Relaxed structures from a DFT study of In(acac)3 adsorbed on hydroxylated wurtzite ZnO(0001), with 5.6 bridging OH per nm²

They can include metastable forms and reference structures, such as a clean host or a free molecule. Learned potentials proposed many of the starting structures, and made any amorphous part.

A slab (H16O72Zn64), relaxed in r2SCAN+rVV10 with the first 72 atoms held:
152
Lattice="12.9027 0 0 -6.4513 11.174 0 0 0 29" pbc="T T F"
H -0.041 1.796 5
H 6.411 1.796 5
H -1.653 4.59 5
H 4.798 4.59 5
H -3.266 7.383 5
H 3.185 7.383 5
H -4.879 10.177 5
H 1.572 10.177 5
O -0.044 1.796 5.964
O 3.194 1.811 5.997
O 6.407 1.796 5.964
O 9.645 1.811 5.997
O -1.657 4.589 5.964
O 1.581 4.605 5.997
O 4.794 4.589 5.964
O 8.033 4.605 5.997
O -3.27 7.383 5.964
O -0.032 7.398 5.997
O 3.182 7.383 5.964
O 6.42 7.398 5.997
O -4.883 10.176 5.964
O -1.645 10.192 5.997
O 1.569 10.176 5.964
O 4.807 10.192 5.997
Zn 4.696 0.817 6.592
Zn 11.148 0.817 6.592
Zn 1.662 0.919 6.626
Zn 8.113 0.919 6.626
Zn 3.083 3.61 6.592
Zn 9.535 3.61 6.592
Zn 0.049 3.712 6.626
Zn 6.5 3.712 6.626
Zn 1.471 6.404 6.592
Zn 7.922 6.404 6.592
Zn -1.564 6.506 6.626
Zn 4.887 6.506 6.626
Zn -0.142 9.197 6.592
Zn 6.309 9.197 6.592
Zn -3.177 9.299 6.626
Zn 3.275 9.299 6.626
O 1.54 0.836 8.559
O 7.992 0.836 8.559
O 4.808 0.884 8.586
O 11.26 0.884 8.586
O -0.073 3.629 8.559
O 6.379 3.629 8.559
O 3.196 3.677 8.586
O 9.647 3.677 8.586
O -1.685 6.423 8.559
O 4.766 6.423 8.559
O 1.583 6.471 8.586
O 8.034 6.471 8.586
O -3.298 9.216 8.559
O 3.153 9.216 8.559
O -0.03 9.264 8.586
O 6.421 9.264 8.586
Zn 3.163 1.796 9.166
Zn 9.615 1.796 9.166
Zn 1.551 4.59 9.166
Zn 8.002 4.59 9.166
Zn -0.062 7.383 9.166
Zn 6.389 7.383 9.166
Zn -1.675 10.177 9.166
Zn 4.776 10.177 9.166
Zn -0.035 1.787 9.272
Zn 6.417 1.787 9.272
Zn -1.647 4.58 9.272
Zn 4.804 4.58 9.272
Zn -3.26 7.374 9.272
Zn 3.191 7.374 9.272
Zn -4.873 10.168 9.272
Zn 1.578 10.168 9.272
O 3.117 1.762 11.127
O 9.569 1.762 11.127
O 1.505 4.555 11.127
O 7.956 4.555 11.127
O -0.108 7.349 11.127
O 6.343 7.349 11.127
O -1.721 10.142 11.127
O 4.73 10.142 11.127
O -0.019 1.807 11.23
O 6.432 1.807 11.23
O -1.632 4.601 11.23
O 4.819 4.601 11.23
O -3.245 7.394 11.23
O 3.206 7.394 11.23
O -4.858 10.188 11.23
O 1.593 10.188 11.23
Zn 4.768 0.853 11.675
Zn 11.22 0.853 11.675
Zn 3.155 3.646 11.675
Zn 9.607 3.646 11.675
Zn 1.543 6.44 11.675
Zn 7.994 6.44 11.675
Zn -0.07 9.233 11.675
Zn 6.381 9.233 11.675
Zn 1.56 0.857 11.958
Zn 8.011 0.857 11.958
Zn -0.053 3.65 11.958
Zn 6.399 3.65 11.958
Zn -1.666 6.444 11.958
Zn 4.786 6.444 11.958
Zn -3.279 9.238 11.958
Zn 3.173 9.238 11.958
O 4.748 0.84 13.601
O 11.199 0.84 13.601
O 3.135 3.634 13.601
O 9.587 3.634 13.601
O 1.523 6.427 13.601
O 7.974 6.427 13.601
O -0.09 9.221 13.601
O 6.361 9.221 13.601
O 1.573 0.866 13.967
O 8.025 0.866 13.967
O -0.039 3.66 13.967
O 6.412 3.66 13.967
O -1.652 6.453 13.967
O 4.799 6.453 13.967
O -3.265 9.247 13.967
O 3.186 9.247 13.967
Zn 3.232 1.827 14.305
Zn 9.684 1.827 14.305
Zn 1.62 4.621 14.305
Zn 8.071 4.621 14.305
Zn 0.007 7.415 14.305
Zn 6.458 7.415 14.305
Zn -1.606 10.208 14.305
Zn 4.845 10.208 14.305
Zn -0.206 1.702 14.566
Zn 6.245 1.702 14.566
Zn -1.819 4.496 14.566
Zn 4.633 4.496 14.567
Zn -3.432 7.289 14.566
Zn 3.02 7.289 14.566
Zn -5.044 10.083 14.567
Zn 1.407 10.083 14.567
O 4.584 2.608 15.698
O 11.035 2.609 15.698
O 2.971 5.402 15.698
O 9.422 5.402 15.697
O 1.358 8.196 15.698
O 7.81 8.196 15.698
O -0.255 10.989 15.697
O 6.197 10.989 15.698
H 4.468 2.545 16.649
H 10.919 2.546 16.649
H 2.856 5.339 16.649
H 9.307 5.339 16.649
H 1.242 8.132 16.649
H 7.694 8.132 16.649
H -0.37 10.926 16.649
H 6.081 10.926 16.649

A slab (C15H37InO78Zn64), relaxed in r2SCAN+rVV10 with the first 72 atoms held:
195
Lattice="12.9027 0 0 -6.4513 11.174 0 0 0 36" pbc="T T F"
H -0.041 1.796 5
H 6.411 1.796 5
H -1.653 4.59 5
H 4.798 4.59 5
H -3.266 7.383 5
H 3.185 7.383 5
H -4.879 10.177 5
H 1.572 10.177 5
O -0.044 1.796 5.964
O 3.194 1.811 5.997
O 6.407 1.796 5.964
O 9.645 1.811 5.997
O -1.657 4.589 5.964
O 1.581 4.605 5.997
O 4.794 4.589 5.964
O 8.033 4.605 5.997
O -3.27 7.383 5.964
O -0.032 7.398 5.997
O 3.182 7.383 5.964
O 6.42 7.398 5.997
O -4.883 10.176 5.964
O -1.645 10.192 5.997
O 1.569 10.176 5.964
O 4.807 10.192 5.997
Zn 4.696 0.817 6.592
Zn 11.148 0.817 6.592
Zn 1.662 0.919 6.626
Zn 8.113 0.919 6.626
Zn 3.083 3.61 6.592
Zn 9.535 3.61 6.592
Zn 0.049 3.712 6.626
Zn 6.5 3.712 6.626
Zn 1.471 6.404 6.592
Zn 7.922 6.404 6.592
Zn -1.564 6.506 6.626
Zn 4.887 6.506 6.626
Zn -0.142 9.197 6.592
Zn 6.309 9.197 6.592
Zn -3.177 9.299 6.626
Zn 3.275 9.299 6.626
O 1.54 0.836 8.559
O 7.992 0.836 8.559
O 4.808 0.884 8.586
O 11.26 0.884 8.586
O -0.073 3.629 8.559
O 6.379 3.629 8.559
O 3.196 3.677 8.586
O 9.647 3.677 8.586
O -1.685 6.423 8.559
O 4.766 6.423 8.559
O 1.583 6.471 8.586
O 8.034 6.471 8.586
O -3.298 9.216 8.559
O 3.153 9.216 8.559
O -0.03 9.264 8.586
O 6.421 9.264 8.586
Zn 3.163 1.796 9.166
Zn 9.615 1.796 9.166
Zn 1.551 4.59 9.166
Zn 8.002 4.59 9.166
Zn -0.062 7.383 9.166
Zn 6.389 7.383 9.166
Zn -1.675 10.177 9.166
Zn 4.776 10.177 9.166
Zn -0.035 1.787 9.272
Zn 6.417 1.787 9.272
Zn -1.647 4.58 9.272
Zn 4.804 4.58 9.272
Zn -3.26 7.374 9.272
Zn 3.191 7.374 9.272
Zn -4.873 10.168 9.272
Zn 1.578 10.168 9.272
O 9.613 1.787 11.103
O 7.953 4.542 11.123
O 1.513 4.57 11.134
O -0.103 7.383 11.141
O 6.367 7.361 11.119
O -1.711 10.148 11.145
O 4.702 10.137 11.138
O -0.004 1.815 11.235
O 3.15 1.75 11.151
O 6.401 1.8 11.225
O -1.605 4.598 11.218
O 4.825 4.572 11.226
O -3.252 7.37 11.205
O 3.21 7.393 11.25
O -4.893 10.195 11.22
O 1.584 10.169 11.237
Zn 11.237 0.853 11.675
Zn 3.152 3.643 11.693
Zn 9.623 3.667 11.671
Zn 1.529 6.447 11.693
Zn 8 6.422 11.684
Zn 6.358 9.237 11.691
Zn 4.78 0.835 11.781
Zn 8.032 0.884 11.849
Zn -0.078 9.248 11.771
Zn -1.667 6.44 11.932
Zn 4.822 6.422 11.894
Zn -3.303 9.22 11.881
Zn 1.574 0.859 11.956
Zn 6.411 3.633 11.974
Zn -0.04 3.658 11.981
Zn 3.155 9.237 11.98
O 11.218 0.829 13.6
O 3.113 3.648 13.622
O 9.621 3.684 13.585
O 7.98 6.403 13.603
O 1.511 6.484 13.636
O 6.288 9.22 13.622
O 4.791 0.786 13.749
O -0.08 9.284 13.732
O 8.108 0.959 13.785
O -3.362 9.19 13.84
O -1.677 6.446 13.905
O 4.887 6.41 13.884
O 1.601 0.849 13.969
O 6.438 3.63 13.979
O -0.018 3.661 13.991
O 3.114 9.213 14.075
Zn 3.254 1.845 14.321
Zn 9.72 1.878 14.283
Zn 8.09 4.609 14.328
Zn -0.05 7.399 14.323
Zn 6.501 7.415 14.304
Zn -1.738 10.113 14.331
Zn 1.616 4.665 14.383
Zn 3.154 7.224 14.39
Zn 4.797 10.218 14.363
Zn -0.177 1.69 14.527
Zn -5.061 10.059 14.514
Zn 1.432 10.29 14.516
Zn 6.351 1.702 14.63
Zn -1.801 4.524 14.599
Zn 4.662 4.473 14.568
Zn -3.419 7.274 14.575
O 3.051 5.517 15.632
O 10.993 2.624 15.705
O 4.562 2.691 15.735
O 9.451 5.418 15.7
O 7.84 8.218 15.683
O 6.167 11.008 15.716
O 6.933 0.227 15.928
O 0.467 7.945 16.165
H -0.285 8.548 16.327
O -1.817 9.519 16.364
H -0.204 10.949 16.432
H 3.775 0.702 16.647
H 10.742 2.613 16.633
H 2.927 5.674 16.578
H 4.878 7.011 16.646
H 7.791 8.158 16.641
H 0.154 2.592 16.746
H 1.906 2.839 16.714
H 4.436 2.789 16.683
H 9.448 5.444 16.661
H 6.033 11.044 16.667
H -4.254 11.068 16.651
H 5.393 8.668 17.07
C -3.305 11.171 17.195
C -2.617 9.841 17.297
C 1.036 2.745 17.376
O 0.604 5.043 17.388
C 4.887 7.773 17.431
C 3.478 8.043 17.882
H 3.823 10.128 17.923
H 7.798 0.552 17.985
H 1.172 1.889 18.032
O -1.575 7.158 18.035
C 0.847 4.029 18.121
O 2.75 7.003 18.058
In 0.583 7.083 18.053
C 3.084 9.36 18.114
H 2.912 0.403 18.179
H 5.456 7.355 18.267
C -2.918 9.06 18.428
C 1.851 9.796 18.642
C -2.394 7.807 18.759
C 8.137 0.086 18.919
O 0.847 9.06 18.892
H -3.611 9.498 19.134
H 9.074 0.554 19.219
C 0.934 4.015 19.52
H 7.374 0.235 19.682
H -3.187 6.149 19.833
H 1.145 3.059 19.979
O 0.512 6.301 20.049
C -2.818 7.154 20.047
C 0.753 5.1 20.389
H -3.577 7.718 20.586
H -1.932 7.036 20.677
C 0.835 4.867 21.871
H 1.039 3.83 22.125
H -0.106 5.176 22.331
H 1.615 5.507 22.287

A slab (C15H37InO78Zn64), relaxed in r2SCAN+rVV10 with the first 72 atoms held:
195
Lattice="12.9027 0 0 -6.4513 11.174 0 0 0 36" pbc="T T F"
H -0.041 1.796 5
H 6.411 1.796 5
H -1.653 4.59 5
H 4.798 4.59 5
H -3.266 7.383 5
H 3.185 7.383 5
H -4.879 10.177 5
H 1.572 10.177 5
O -0.044 1.796 5.964
O 3.194 1.811 5.997
O 6.407 1.796 5.964
O 9.645 1.811 5.997
O -1.657 4.589 5.964
O 1.581 4.605 5.997
O 4.794 4.589 5.964
O 8.033 4.605 5.997
O -3.27 7.383 5.964
O -0.032 7.398 5.997
O 3.182 7.383 5.964
O 6.42 7.398 5.997
O -4.883 10.176 5.964
O -1.645 10.192 5.997
O 1.569 10.176 5.964
O 4.807 10.192 5.997
Zn 4.696 0.817 6.592
Zn 11.148 0.817 6.592
Zn 1.662 0.919 6.626
Zn 8.113 0.919 6.626
Zn 3.083 3.61 6.592
Zn 9.535 3.61 6.592
Zn 0.049 3.712 6.626
Zn 6.5 3.712 6.626
Zn 1.471 6.404 6.592
Zn 7.922 6.404 6.592
Zn -1.564 6.506 6.626
Zn 4.887 6.506 6.626
Zn -0.142 9.197 6.592
Zn 6.309 9.197 6.592
Zn -3.177 9.299 6.626
Zn 3.275 9.299 6.626
O 1.54 0.836 8.559
O 7.992 0.836 8.559
O 4.808 0.884 8.586
O 11.26 0.884 8.586
O -0.073 3.629 8.559
O 6.379 3.629 8.559
O 3.196 3.677 8.586
O 9.647 3.677 8.586
O -1.685 6.423 8.559
O 4.766 6.423 8.559
O 1.583 6.471 8.586
O 8.034 6.471 8.586
O -3.298 9.216 8.559
O 3.153 9.216 8.559
O -0.03 9.264 8.586
O 6.421 9.264 8.586
Zn 3.163 1.796 9.166
Zn 9.615 1.796 9.166
Zn 1.551 4.59 9.166
Zn 8.002 4.59 9.166
Zn -0.062 7.383 9.166
Zn 6.389 7.383 9.166
Zn -1.675 10.177 9.166
Zn 4.776 10.177 9.166
Zn -0.035 1.787 9.272
Zn 6.417 1.787 9.272
Zn -1.647 4.58 9.272
Zn 4.804 4.58 9.272
Zn -3.26 7.374 9.272
Zn 3.191 7.374 9.272
Zn -4.873 10.168 9.272
Zn 1.578 10.168 9.272
O 3.131 1.729 11.105
O 9.539 1.797 11.121
O 1.528 4.588 11.149
O 7.918 4.593 11.13
O 6.336 7.408 11.113
O -1.68 10.09 11.127
O 4.702 10.202 11.122
O 0.01 1.77 11.232
O 6.41 1.843 11.224
O -1.608 4.504 11.217
O 4.814 4.619 11.226
O -3.24 7.343 11.221
O -0.052 7.31 11.153
O -4.831 10.135 11.232
O 1.561 10.229 11.237
O 3.172 7.439 11.257
Zn 3.167 3.615 11.648
Zn 4.785 0.821 11.66
Zn 11.192 0.909 11.689
Zn 9.562 3.675 11.683
Zn 7.956 6.467 11.697
Zn -0.039 9.196 11.734
Zn 6.345 9.285 11.677
Zn -1.644 6.368 11.845
Zn 1.58 6.429 11.838
Zn 1.597 0.812 11.932
Zn 4.789 6.478 11.889
Zn -3.238 9.189 11.928
Zn 7.985 0.906 11.969
Zn 0.01 3.612 11.953
Zn 6.386 3.664 11.995
Zn 3.153 9.307 11.951
O 3.176 3.518 13.549
O 4.763 0.718 13.556
O 11.124 1.035 13.607
O 9.468 3.785 13.601
O 7.876 6.582 13.621
O 6.245 9.396 13.591
O 0.012 9.088 13.675
O -1.656 6.234 13.815
O 1.649 6.421 13.845
O 1.623 0.726 13.936
O 4.807 6.522 13.876
O 7.971 0.986 13.963
O 0.075 3.562 13.977
O 6.356 3.716 14.023
O -3.194 9.097 13.955
O 3.122 9.399 13.98
Zn 3.268 1.724 14.339
Zn -0.055 7.26 14.303
Zn -1.554 10.114 14.33
Zn 9.591 1.979 14.361
Zn -1.725 4.349 14.427
Zn 4.615 4.586 14.418
Zn 7.987 4.769 14.377
Zn -3.313 7.165 14.423
Zn 6.39 7.588 14.357
Zn -4.944 9.979 14.438
Zn 4.778 10.405 14.382
Zn -0.093 1.625 14.48
Zn 1.746 4.519 14.453
Zn 3.178 7.492 14.462
Zn 6.132 1.712 14.645
Zn 1.362 10.237 14.57
O -0.259 10.971 15.633
O 12.387 0.12 15.819
O 4.494 2.119 15.847
O 10.748 2.871 15.799
O 9.187 5.71 15.818
O 7.41 8.573 15.846
O 3.182 4.649 15.866
H 4.217 2.956 16.247
O -0.515 7.331 16.212
H 6.8 9.14 16.339
H 3.182 5.469 16.377
H -1.234 6.72 16.41
O 3.764 7.274 16.413
H 11.865 0.531 16.516
H 10.261 3.307 16.507
H 8.703 6.135 16.535
H -0.376 10.796 16.577
H 8.572 0.683 16.737
O 1.766 9.233 16.664
H 3.905 0.273 16.964
C 4.301 7.972 17.312
C 2.725 9.882 17.259
H -4.064 10.522 17.265
H 6.31 7.305 17.48
C 8.885 0.13 17.63
C 3.94 9.311 17.596
C -3.085 10.798 17.66
In 0.361 8.071 17.944
C -2.282 9.588 18.028
H 9.741 0.631 18.082
C 5.407 7.325 18.101
O -1.01 9.741 18.071
O 1.556 6.31 18.199
H -4.041 8.428 18.214
H 4.608 9.886 18.225
H 8.037 0.153 18.32
H 3.082 4.279 18.288
H 5.128 6.292 18.317
C -2.968 8.408 18.351
H 3.204 0.219 18.565
H 9.802 5.247 18.698
C -2.41 7.245 18.896
H 5.626 7.854 19.027
O -1.168 7.034 19.085
C 2.226 5.989 19.229
H 8.526 6.38 19.206
C 2.693 4.564 19.269
C -3.323 6.125 19.311
H 1.824 3.927 19.453
O 1.405 8.84 19.636
H 3.432 4.384 20.048
H -3.112 5.855 20.347
C 2.549 6.85 20.292
C 2.16 8.185 20.429
H 3.164 6.439 21.081
H 3.239 9.826 21.228
C 2.662 8.977 21.602
H 1.811 9.389 22.147
H 3.28 8.389 22.276

A slab (C15H37InO78Zn64), relaxed in r2SCAN+rVV10 with the first 72 atoms held:
195
Lattice="12.9027 0 0 -6.4513 11.174 0 0 0 36" pbc="T T F"
H -0.041 1.796 5
H 6.411 1.796 5
H -1.653 4.59 5
H 4.798 4.59 5
H -3.266 7.383 5
H 3.185 7.383 5
H -4.879 10.177 5
H 1.572 10.177 5
O -0.044 1.796 5.964
O 3.194 1.811 5.997
O 6.407 1.796 5.964
O 9.645 1.811 5.997
O -1.657 4.589 5.964
O 1.581 4.605 5.997
O 4.794 4.589 5.964
O 8.033 4.605 5.997
O -3.27 7.383 5.964
O -0.032 7.398 5.997
O 3.182 7.383 5.964
O 6.42 7.398 5.997
O -4.883 10.176 5.964
O -1.645 10.192 5.997
O 1.569 10.176 5.964
O 4.807 10.192 5.997
Zn 4.696 0.817 6.592
Zn 11.148 0.817 6.592
Zn 1.662 0.919 6.626
Zn 8.113 0.919 6.626
Zn 3.083 3.61 6.592
Zn 9.535 3.61 6.592
Zn 0.049 3.712 6.626
Zn 6.5 3.712 6.626
Zn 1.471 6.404 6.592
Zn 7.922 6.404 6.592
Zn -1.564 6.506 6.626
Zn 4.887 6.506 6.626
Zn -0.142 9.197 6.592
Zn 6.309 9.197 6.592
Zn -3.177 9.299 6.626
Zn 3.275 9.299 6.626
O 1.54 0.836 8.559
O 7.992 0.836 8.559
O 4.808 0.884 8.586
O 11.26 0.884 8.586
O -0.073 3.629 8.559
O 6.379 3.629 8.559
O 3.196 3.677 8.586
O 9.647 3.677 8.586
O -1.685 6.423 8.559
O 4.766 6.423 8.559
O 1.583 6.471 8.586
O 8.034 6.471 8.586
O -3.298 9.216 8.559
O 3.153 9.216 8.559
O -0.03 9.264 8.586
O 6.421 9.264 8.586
Zn 3.163 1.796 9.166
Zn 9.615 1.796 9.166
Zn 1.551 4.59 9.166
Zn 8.002 4.59 9.166
Zn -0.062 7.383 9.166
Zn 6.389 7.383 9.166
Zn -1.675 10.177 9.166
Zn 4.776 10.177 9.166
Zn -0.035 1.787 9.272
Zn 6.417 1.787 9.272
Zn -1.647 4.58 9.272
Zn 4.804 4.58 9.272
Zn -3.26 7.374 9.272
Zn 3.191 7.374 9.272
Zn -4.873 10.168 9.272
Zn 1.578 10.168 9.272
O 9.583 1.745 11.122
O 3.097 1.802 11.122
O 7.97 4.543 11.126
O 1.477 4.591 11.123
O 6.36 7.337 11.132
O -0.134 7.39 11.12
O 4.744 10.118 11.124
O -1.745 10.183 11.124
O -0.028 1.83 11.23
O 6.458 1.757 11.235
O -1.64 4.626 11.231
O 4.843 4.551 11.235
O 3.229 7.344 11.236
O -3.255 7.421 11.232
O 1.617 10.138 11.232
O -4.872 10.211 11.233
Zn 11.238 0.833 11.667
Zn 4.738 0.887 11.684
Zn 9.626 3.632 11.67
Zn 3.122 3.68 11.682
Zn 8.014 6.429 11.68
Zn 1.508 6.472 11.674
Zn 6.396 9.223 11.697
Zn -0.1 9.267 11.684
Zn 8.051 0.807 11.939
Zn 6.436 3.602 11.935
Zn 4.822 6.397 11.934
Zn 3.206 9.192 11.947
Zn 1.555 0.883 11.97
Zn -0.064 3.67 11.975
Zn -1.673 6.47 11.969
Zn -3.289 9.266 11.968
O 11.215 0.773 13.584
O 4.673 1.005 13.605
O 9.603 3.578 13.59
O 3.055 3.802 13.601
O 8.005 6.377 13.608
O 1.433 6.585 13.591
O 6.378 9.172 13.625
O -0.167 9.382 13.602
O 8.098 0.74 13.964
O 1.567 0.932 13.965
O 6.486 3.533 13.964
O -0.071 3.705 13.98
O 4.87 6.326 13.97
O -1.677 6.517 13.969
O 3.247 9.118 13.971
O -3.293 9.313 13.973
Zn 9.727 1.779 14.317
Zn 8.112 4.58 14.312
Zn 1.53 4.765 14.348
Zn 6.501 7.37 14.319
Zn 4.865 10.17 14.349
Zn -1.684 10.353 14.348
Zn 3.163 1.984 14.355
Zn 3.109 7.166 14.446
Zn -0.072 7.563 14.354
Zn 6.347 1.587 14.457
Zn 4.735 4.385 14.455
Zn 1.495 9.978 14.492
Zn -0.227 1.69 14.582
Zn -1.834 4.508 14.574
Zn -3.432 7.323 14.576
Zn -5.054 10.12 14.588
O 11.04 2.542 15.691
O 9.474 5.337 15.697
O 7.853 8.131 15.706
O 6.241 10.961 15.679
O 5.937 0.053 15.79
O 4.292 2.902 15.825
O 2.623 5.667 15.823
O 1.059 8.447 15.828
H 8.213 2.726 16.316
H 5.086 8.364 16.325
H 2.064 6.148 16.446
H 0.587 3.155 16.52
H 3.744 3.352 16.478
H 0.542 8.886 16.512
H 5.475 0.41 16.554
H 10.832 2.358 16.616
H 9.452 5.14 16.637
H 6.105 11.062 16.629
H 7.776 8.023 16.658
H 3.384 8.258 16.805
H 1.723 1.947 17.131
H 6.599 2.592 17.087
C 4.411 8.091 17.147
C 7.659 2.781 17.258
C 1.154 2.837 17.406
H 4.562 7.04 17.387
H 7.768 3.808 17.622
H 1.82 3.654 17.682
O 4.294 10.216 18.107
C 8.288 1.848 18.25
O 9.565 1.838 18.259
C 4.702 9.022 18.281
O -0.389 1.356 18.378
C 0.163 2.501 18.479
H 6.391 1.215 18.938
C 7.456 1.107 19.096
H 0.448 4.38 19.411
H 5.673 7.496 19.383
C 5.402 8.543 19.398
In 10.841 0.642 19.52
C -0.103 3.452 19.473
C 7.855 0.264 20.142
O 9.052 0.023 20.501
C -0.991 3.317 20.549
C 5.789 9.279 20.525
H -0.66 10.992 20.642
O 5.551 10.511 20.741
O 11.183 2.304 20.805
H 0.498 9.658 20.858
C 0.351 10.736 20.951
H -0.478 5.29 21.292
H 6.758 7.543 21.393
C -1.125 4.449 21.528
H -2.166 4.781 21.541
C 6.565 8.591 21.612
H 7.511 9.115 21.758
H 0.487 10.984 22.005
H -0.899 4.08 22.53
H 6.01 8.672 22.549

A slab (H16O72Zn64), relaxed in r2SCAN+rVV10 with the first 72 atoms held:
152
Lattice="12.9027 0 0 -6.4513 11.174 0 0 0 29" pbc="T T F"
H -0.041 1.796 5
H 6.411 1.796 5
H -1.653 4.59 5
H 4.798 4.59 5
H -3.266 7.383 5
H 3.185 7.383 5
H -4.879 10.177 5
H 1.572 10.177 5
O -0.044 1.796 5.964
O 3.194 1.811 5.997
O 6.407 1.796 5.964
O 9.645 1.811 5.997
O -1.657 4.589 5.964
O 1.581 4.605 5.997
O 4.794 4.589 5.964
O 8.033 4.605 5.997
O -3.27 7.383 5.964
O -0.032 7.398 5.997
O 3.182 7.383 5.964
O 6.42 7.398 5.997
O -4.883 10.176 5.964
O -1.645 10.192 5.997
O 1.569 10.176 5.964
O 4.807 10.192 5.997
Zn 4.696 0.817 6.592
Zn 11.148 0.817 6.592
Zn 1.662 0.919 6.626
Zn 8.113 0.919 6.626
Zn 3.083 3.61 6.592
Zn 9.535 3.61 6.592
Zn 0.049 3.712 6.626
Zn 6.5 3.712 6.626
Zn 1.471 6.404 6.592
Zn 7.922 6.404 6.592
Zn -1.564 6.506 6.626
Zn 4.887 6.506 6.626
Zn -0.142 9.197 6.592
Zn 6.309 9.197 6.592
Zn -3.177 9.299 6.626
Zn 3.275 9.299 6.626
O 1.54 0.836 8.559
O 7.992 0.836 8.559
O 4.808 0.884 8.586
O 11.26 0.884 8.586
O -0.073 3.629 8.559
O 6.379 3.629 8.559
O 3.196 3.677 8.586
O 9.647 3.677 8.586
O -1.685 6.423 8.559
O 4.766 6.423 8.559
O 1.583 6.471 8.586
O 8.034 6.471 8.586
O -3.298 9.216 8.559
O 3.153 9.216 8.559
O -0.03 9.264 8.586
O 6.421 9.264 8.586
Zn 3.163 1.796 9.166
Zn 9.615 1.796 9.166
Zn 1.551 4.59 9.166
Zn 8.002 4.59 9.166
Zn -0.062 7.383 9.166
Zn 6.389 7.383 9.166
Zn -1.675 10.177 9.166
Zn 4.776 10.177 9.166
Zn -0.035 1.787 9.272
Zn 6.417 1.787 9.272
Zn -1.647 4.58 9.272
Zn 4.804 4.58 9.272
Zn -3.26 7.374 9.272
Zn 3.191 7.374 9.272
Zn -4.873 10.168 9.272
Zn 1.578 10.168 9.272
O 3.161 1.714 11.13
O 9.57 1.818 11.105
O 7.91 4.581 11.125
O -0.082 7.325 11.137
O 6.334 7.404 11.112
O -1.692 10.102 11.115
O 4.727 10.203 11.12
O 0.028 1.775 11.229
O 6.365 1.836 11.228
O -1.596 4.522 11.215
O 1.537 4.578 11.16
O 4.807 4.606 11.234
O -3.242 7.347 11.214
O -4.829 10.144 11.225
O 1.574 10.248 11.219
O 3.155 7.423 11.311
Zn 11.213 0.919 11.681
Zn 3.168 3.592 11.683
Zn 9.575 3.695 11.679
Zn 7.97 6.46 11.69
Zn -0.059 9.22 11.705
Zn 6.373 9.281 11.685
Zn 4.784 0.782 11.789
Zn 1.5 6.418 11.817
Zn 1.608 0.811 11.95
Zn 7.989 0.951 11.891
Zn -1.658 6.381 11.878
Zn 4.818 6.452 11.874
Zn 3.162 9.34 11.891
Zn -0.001 3.61 11.961
Zn 6.388 3.652 12.006
Zn -3.231 9.198 11.952
O 11.14 1.016 13.595
O 3.174 3.498 13.598
O 9.491 3.799 13.588
O 7.867 6.548 13.602
O 0.113 9.144 13.605
O 6.263 9.367 13.599
O 4.798 0.581 13.698
O -1.654 6.251 13.839
O 8 1.071 13.853
O 1.508 6.436 13.861
O 4.786 6.519 13.908
O -3.219 9.095 13.923
O 1.62 0.731 13.955
O 0.064 3.561 13.977
O 6.352 3.703 14.03
O 3.152 9.382 13.984
Zn 3.114 7.455 14.061
Zn 9.627 1.998 14.339
Zn 3.295 1.669 14.383
Zn 1.719 4.522 14.428
Zn 7.993 4.747 14.38
Zn -0.158 7.38 14.414
Zn 6.416 7.566 14.361
Zn 1.436 10.346 14.374
Zn 4.822 10.398 14.372
Zn -0.101 1.63 14.508
Zn -1.733 4.39 14.461
Zn 4.625 4.545 14.454
Zn -3.339 7.186 14.461
Zn -4.931 9.972 14.462
Zn -1.47 9.956 14.57
Zn 6.177 1.676 14.688
O 0.114 11.032 15.714
O 12.379 0.098 15.82
O 10.798 2.86 15.77
O 3.153 4.789 15.842
O 9.169 5.666 15.792
O 7.524 8.464 15.803
O 4.533 2.107 15.857
O -1.037 8.369 15.882
H 4.289 2.879 16.379
H 10.348 3.228 16.537
H 3.118 5.498 16.489
H 8.7 6.04 16.545
H -1.65 7.918 16.469
H 7.04 8.874 16.527
H 11.89 0.486 16.553
H 0.032 10.795 16.641

The free adsorbate (C15H21InO6), relaxed in r2SCAN+rVV10:
43
C15H21InO6
In -0.159 0.034 -0.077
C 3.526 -1.004 -2.293
C 2.339 -0.194 -1.853
O 1.516 -0.815 -1.109
C 2.225 1.134 -2.286
C 1.172 2.015 -2.008
C 1.208 3.4 -2.589
O 0.149 1.763 -1.296
H 3.172 -1.888 -2.825
H 4.06 -1.359 -1.409
H 4.207 -0.444 -2.929
H 3.019 1.51 -2.915
H 1.208 4.124 -1.772
H 2.075 3.569 -3.224
H 0.294 3.569 -3.162
C -4.084 1.463 1.384
C -3.094 0.721 0.531
O -1.875 0.94 0.818
C -3.569 -0.123 -0.482
C -2.793 -0.868 -1.38
C -3.484 -1.715 -2.411
O -1.523 -0.908 -1.422
H -3.909 1.211 2.432
H -3.901 2.535 1.283
H -5.116 1.243 1.122
H -4.642 -0.2 -0.587
H -4.568 -1.643 -2.358
H -3.144 -1.412 -3.403
H -3.179 -2.754 -2.275
C 0.333 -3.289 2.804
C 0.498 -1.919 2.209
O -0.231 -1.688 1.193
C 1.404 -1.027 2.798
C 1.66 0.291 2.395
C 2.646 1.113 3.176
O 1.126 0.893 1.41
H 0.589 -4.034 2.049
H 0.948 -3.442 3.688
H -0.717 -3.442 3.057
H 1.947 -1.385 3.661
H 2.149 2.017 3.533
H 3.446 1.436 2.506
H 3.072 0.574 4.018
